Relaxed structures from a DFT study of a vacancy of W in free-standing monolayer WS2 (2H) under 2% biaxial tension

They can include metastable forms and reference structures, such as a clean host or a free molecule. Learned potentials proposed many of the starting structures, and made any amorphous part.

A slab (S72W35, charge +1, net moment 1 μB), relaxed in rev-vdW-DF2:
107
Lattice="19.4202 0 0 -9.7101 16.8184 0 0 0 19" pbc="T T F"
S 6.478 1.874 7.944
S 9.717 1.871 7.944
S 12.958 1.867 7.947
S -1.62 4.728 7.944
S 1.635 4.744 7.939
S 4.863 4.673 7.944
S 8.099 4.671 7.945
S 11.335 4.668 7.946
S 14.571 4.662 7.946
S -3.24 7.49 7.942
S -0.001 7.503 7.938
S 3.242 7.493 7.942
S 6.48 7.472 7.944
S 9.714 7.47 7.946
S 12.947 7.468 7.944
S -4.85 10.271 7.943
S -1.62 10.283 7.942
S 1.611 10.282 7.942
S 4.842 10.265 7.943
S 8.095 10.272 7.946
S 11.325 10.273 7.947
S 6.422 13.034 7.945
S -6.439 13.053 7.939
S -3.225 13.074 7.94
S -0.005 13.079 7.942
S 3.212 13.068 7.94
S -4.812 15.866 7.937
S -1.609 15.883 7.942
S 1.604 15.879 7.944
S 4.803 15.857 7.948
S 16.232 1.84 7.973
S 3.216 1.86 7.96
S 0.026 1.996 7.951
S 9.704 13.106 7.968
S 7.994 15.805 7.96
S -8.052 15.86 8.003
W 6.493 0.006 9.498
W 9.709 0.002 9.5
W 12.921 -0.001 9.502
W 4.85 2.801 9.498
W 8.098 2.803 9.499
W 11.336 2.8 9.501
W 14.589 2.789 9.501
W -1.567 2.868 9.503
W 1.597 2.887 9.493
W -3.248 5.628 9.499
W 3.259 5.634 9.5
W 6.48 5.606 9.5
W 9.716 5.603 9.5
W 12.953 5.601 9.5
W 0.004 5.652 9.499
W -1.62 8.422 9.499
W 1.617 8.422 9.5
W 4.858 8.407 9.5
W 8.095 8.404 9.501
W 11.332 8.404 9.501
W 14.563 8.409 9.5
W -3.234 11.211 9.5
W -0.005 11.215 9.5
W 3.224 11.206 9.501
W 6.46 11.178 9.501
W 9.709 11.218 9.502
W 12.951 11.193 9.5
W -8.029 13.997 9.501
W -4.834 14.003 9.499
W -1.616 14.014 9.499
W 1.606 14.01 9.501
W 4.816 13.988 9.503
W 8.007 13.994 9.507
W 6.442 16.741 9.503
W -6.424 16.774 9.497
S 16.231 1.841 11.033
S 3.213 1.861 11.031
S 0.02 1.991 11.042
S 9.707 13.105 11.039
S -8.053 15.865 10.992
S 6.476 1.874 11.053
S 9.716 1.872 11.056
S 12.958 1.868 11.056
S -1.621 4.731 11.055
S 1.633 4.738 11.056
S 4.863 4.672 11.054
S 8.098 4.67 11.054
S 11.335 4.669 11.055
S 14.572 4.663 11.054
S -3.24 7.49 11.057
S -0.001 7.502 11.061
S 3.241 7.492 11.058
S 6.479 7.471 11.056
S 9.714 7.47 11.055
S 12.948 7.468 11.056
S -4.85 10.27 11.057
S -1.62 10.283 11.057
S 1.61 10.281 11.058
S 4.841 10.264 11.059
S 8.095 10.27 11.057
S 11.326 10.272 11.055
S 6.419 13.03 11.061
S -6.437 13.054 11.061
S -3.226 13.074 11.059
S -0.007 13.079 11.058
S 3.21 13.066 11.063
S 7.988 15.797 11.056
S -4.813 15.868 11.059
S -1.61 15.883 11.056
S 1.602 15.879 11.059
S 4.802 15.857 11.058

A slab (S72W35), relaxed in rev-vdW-DF2:
107
Lattice="19.4202 0 0 -9.7101 16.8184 0 0 0 19" pbc="T T F"
S 9.709 1.872 7.946
S 12.952 1.872 7.943
S -0.023 2.001 7.938
S -1.632 4.741 7.945
S 1.624 4.723 7.947
S 4.856 4.666 7.945
S 8.092 4.671 7.947
S 11.328 4.673 7.946
S 14.568 4.668 7.948
S -3.239 7.49 7.943
S 0 7.501 7.938
S 3.24 7.493 7.941
S 6.477 7.474 7.947
S 9.709 7.475 7.947
S 12.944 7.473 7.945
S -4.842 10.267 7.94
S -1.614 10.281 7.942
S 1.615 10.281 7.942
S 4.844 10.269 7.946
S 11.322 10.281 7.945
S 6.422 13.035 7.949
S -6.432 13.052 7.948
S -3.214 13.069 7.939
S -0.001 13.077 7.942
S 3.215 13.068 7.939
S -7.968 15.84 7.942
S 7.994 15.801 7.944
S -4.788 15.862 7.948
S -1.605 15.879 7.945
S 1.601 15.878 7.94
S 4.809 15.863 7.947
S 16.219 1.841 7.969
S 3.195 1.853 7.97
S 6.469 1.868 7.95
S 8.094 10.282 7.951
S 9.717 13.126 7.973
W 6.505 0.001 9.507
W 9.71 0 9.5
W 12.916 0.001 9.494
W 4.839 2.794 9.5
W 8.09 2.803 9.502
W 11.331 2.803 9.499
W 14.581 2.794 9.498
W -1.573 2.867 9.479
W 1.573 2.867 9.519
W -3.253 5.633 9.503
W 3.253 5.633 9.495
W 6.472 5.605 9.5
W 9.71 5.606 9.5
W 12.948 5.605 9.5
W 0 5.652 9.499
W -4.855 8.41 9.499
W -1.618 8.421 9.5
W 1.618 8.421 9.499
W 4.855 8.409 9.501
W 8.093 8.411 9.502
W 11.327 8.411 9.499
W -6.458 11.185 9.495
W -3.226 11.207 9.499
W 0 11.213 9.5
W 3.226 11.207 9.502
W 6.458 11.185 9.507
W 9.71 11.231 9.502
W -8.014 14.023 9.522
W -4.816 13.993 9.501
W -1.609 14.009 9.501
W 1.609 14.009 9.499
W 4.816 13.993 9.501
W 8.014 14.023 9.484
W -6.441 16.747 9.48
W 6.442 16.747 9.519
S 3.201 1.84 11.029
S 12.952 1.869 11.05
S 16.225 1.853 11.028
S 9.703 13.124 11.032
S 6.468 1.873 11.057
S 9.712 1.873 11.054
S 0.023 1.997 11.058
S -1.624 4.723 11.051
S 1.632 4.74 11.053
S 4.852 4.668 11.051
S 8.092 4.673 11.054
S 11.329 4.671 11.053
S 14.565 4.666 11.054
S -3.24 7.492 11.058
S 0 7.501 11.06
S 3.239 7.49 11.056
S 6.476 7.472 11.055
S 9.711 7.475 11.054
S 12.944 7.474 11.053
S -4.843 10.268 11.055
S -1.615 10.281 11.057
S 1.613 10.28 11.058
S 4.841 10.266 11.061
S 8.097 10.281 11.058
S 11.327 10.282 11.051
S -6.421 13.034 11.054
S -3.215 13.067 11.062
S 0.001 13.076 11.058
S 3.214 13.069 11.062
S 6.431 13.051 11.054
S -7.992 15.799 11.061
S 7.967 15.839 11.062
S -4.809 15.863 11.054
S -1.601 15.878 11.06
S 1.605 15.879 11.055
S 4.789 15.863 11.053

A slab (S72W35, charge -1, net moment 1 μB), relaxed in rev-vdW-DF2:
107
Lattice="19.4202 0 0 -9.7101 16.8184 0 0 0 19" pbc="T T F"
S -1.622 4.732 7.948
S -3.237 7.49 7.947
S 0.001 7.499 7.943
S 3.237 7.488 7.945
S -4.841 10.27 7.947
S -1.614 10.28 7.945
S 1.61 10.277 7.945
S 4.838 10.263 7.945
S 11.326 10.289 7.95
S -6.423 13.047 7.947
S 6.413 13.035 7.948
S -3.215 13.07 7.943
S -0.004 13.074 7.945
S 3.205 13.063 7.941
S 7.94 15.797 7.93
S -1.607 15.878 7.945
S 1.597 15.876 7.945
S 4.785 15.855 7.948
S 16.233 1.833 7.979
S 3.218 1.858 7.965
S 6.475 1.871 7.951
S 9.713 1.872 7.951
S 12.958 1.87 7.952
S -0.001 1.979 7.953
S 1.629 4.719 7.954
S 4.857 4.672 7.951
S 8.096 4.674 7.951
S 11.333 4.672 7.951
S 14.574 4.665 7.95
S 6.477 7.476 7.95
S 9.713 7.479 7.951
S 12.947 7.475 7.951
S 8.098 10.287 7.951
S 9.703 13.143 7.979
S -7.996 15.827 7.952
S -4.809 15.87 7.953
W 6.504 -0.002 9.503
W 1.601 2.845 9.504
W 4.849 2.8 9.504
W 8.094 2.805 9.503
W 11.335 2.802 9.503
W 14.59 2.793 9.503
W -1.545 2.867 9.503
W -3.247 5.632 9.503
W 0.001 5.649 9.504
W 3.25 5.633 9.504
W 6.476 5.607 9.503
W 9.714 5.609 9.503
W 12.954 5.604 9.503
W -4.851 8.411 9.503
W -1.616 8.421 9.504
W 1.617 8.419 9.504
W 4.852 8.408 9.503
W 8.094 8.415 9.502
W 11.33 8.417 9.503
W -6.456 11.191 9.503
W -3.225 11.208 9.503
W -0.002 11.211 9.503
W 3.221 11.203 9.503
W 6.451 11.183 9.502
W 9.713 11.239 9.502
W -7.998 14.047 9.502
W -4.817 13.994 9.503
W -1.61 14.01 9.503
W 1.602 14.006 9.503
W 4.805 13.986 9.502
W 7.994 14.017 9.501
W 6.426 16.735 9.501
W -6.445 16.783 9.504
W -0.003 16.816 9.503
W 3.2 16.814 9.503
S 16.233 1.831 11.025
S 3.219 1.858 11.044
S 9.703 13.144 11.024
S 6.475 1.87 11.056
S 9.713 1.872 11.056
S 12.958 1.869 11.054
S -0.001 1.98 11.055
S -1.623 4.731 11.059
S 1.629 4.719 11.054
S 4.857 4.672 11.056
S 8.096 4.674 11.056
S 11.333 4.672 11.055
S 14.573 4.664 11.056
S -3.237 7.491 11.06
S 0.001 7.499 11.064
S 3.238 7.488 11.062
S 6.478 7.476 11.055
S 9.713 7.479 11.054
S 12.947 7.475 11.055
S -4.842 10.27 11.059
S -1.615 10.28 11.062
S 1.611 10.278 11.061
S 4.838 10.264 11.06
S 8.098 10.288 11.053
S 11.326 10.289 11.055
S -6.424 13.047 11.058
S 6.414 13.035 11.055
S -3.215 13.07 11.064
S -0.004 13.075 11.061
S 3.206 13.063 11.064
S -7.995 15.827 11.054
S 7.943 15.797 11.07
S -4.808 15.869 11.053
S -1.606 15.878 11.062
S 1.598 15.876 11.061
S 4.786 15.855 11.056

A slab (S72W35, charge -2, net moment 2 μB), relaxed in rev-vdW-DF2:
107
Lattice="19.4202 0 0 -9.7101 16.8184 0 0 0 19" pbc="T T F"
S 6.466 1.867 7.949
S 9.711 1.869 7.948
S 12.955 1.867 7.949
S -1.625 4.737 7.945
S 1.626 4.736 7.946
S 4.85 4.666 7.949
S 8.09 4.671 7.949
S 11.331 4.671 7.949
S 14.571 4.666 7.949
S -3.237 7.494 7.942
S 0.001 7.506 7.939
S 3.238 7.493 7.942
S 6.474 7.475 7.948
S 9.711 7.477 7.949
S 12.947 7.475 7.948
S -4.839 10.269 7.943
S -1.612 10.282 7.941
S 1.613 10.282 7.941
S 4.84 10.268 7.942
S 8.095 10.286 7.949
S 11.327 10.286 7.949
S -6.421 13.043 7.946
S 6.421 13.043 7.945
S -3.209 13.066 7.939
S 0 13.074 7.941
S 3.21 13.066 7.939
S -4.795 15.858 7.946
S -1.602 15.876 7.943
S 1.603 15.876 7.942
S 4.796 15.858 7.945
S 3.192 1.843 7.975
S 16.229 1.843 7.973
S 0 2.002 7.953
S 9.711 13.132 7.974
S -7.974 15.816 7.95
S 7.975 15.816 7.95
W 4.838 2.793 9.5
W 8.089 2.801 9.5
W 11.333 2.801 9.5
W 14.583 2.793 9.5
W -1.573 2.874 9.5
W 1.574 2.873 9.501
W -3.246 5.639 9.5
W 3.247 5.639 9.5
W 6.47 5.605 9.5
W 9.711 5.606 9.5
W 12.952 5.605 9.5
W 0 5.66 9.5
W -4.85 8.412 9.5
W -1.616 8.426 9.5
W 1.617 8.426 9.5
W 4.851 8.412 9.5
W 8.092 8.414 9.5
W 11.329 8.414 9.5
W -6.45 11.187 9.5
W -3.222 11.206 9.5
W 0.001 11.213 9.5
W 3.223 11.206 9.5
W 6.451 11.187 9.5
W 9.711 11.233 9.5
W -8.008 14.019 9.5
W -4.808 13.989 9.5
W -1.605 14.006 9.5
W 1.606 14.006 9.5
W 4.81 13.989 9.5
W 8.009 14.019 9.5
W -6.434 16.744 9.501
W 6.436 16.745 9.5
W -3.203 16.811 9.5
W 0.001 16.813 9.5
W 3.204 16.811 9.5
S 3.193 1.843 11.027
S 16.228 1.843 11.026
S 9.71 13.132 11.027
S -7.975 15.818 11.049
S 7.976 15.817 11.049
S 6.466 1.867 11.051
S 9.711 1.869 11.051
S 12.955 1.867 11.051
S 0 2.006 11.052
S -1.625 4.737 11.055
S 1.626 4.737 11.055
S 4.85 4.666 11.051
S 8.091 4.671 11.051
S 11.331 4.671 11.051
S 14.571 4.666 11.051
S -3.237 7.494 11.057
S 0 7.506 11.061
S 3.238 7.494 11.057
S 6.474 7.475 11.051
S 9.711 7.477 11.051
S 12.947 7.475 11.051
S -4.839 10.268 11.058
S -1.612 10.282 11.058
S 1.613 10.282 11.058
S 4.84 10.268 11.057
S 8.095 10.286 11.051
S 11.327 10.286 11.051
S -6.421 13.043 11.055
S 6.421 13.043 11.055
S -3.209 13.066 11.061
S 0.001 13.074 11.058
S 3.21 13.066 11.061
S -4.794 15.858 11.055
S -1.601 15.876 11.058
S 1.603 15.876 11.057
S 4.796 15.858 11.054
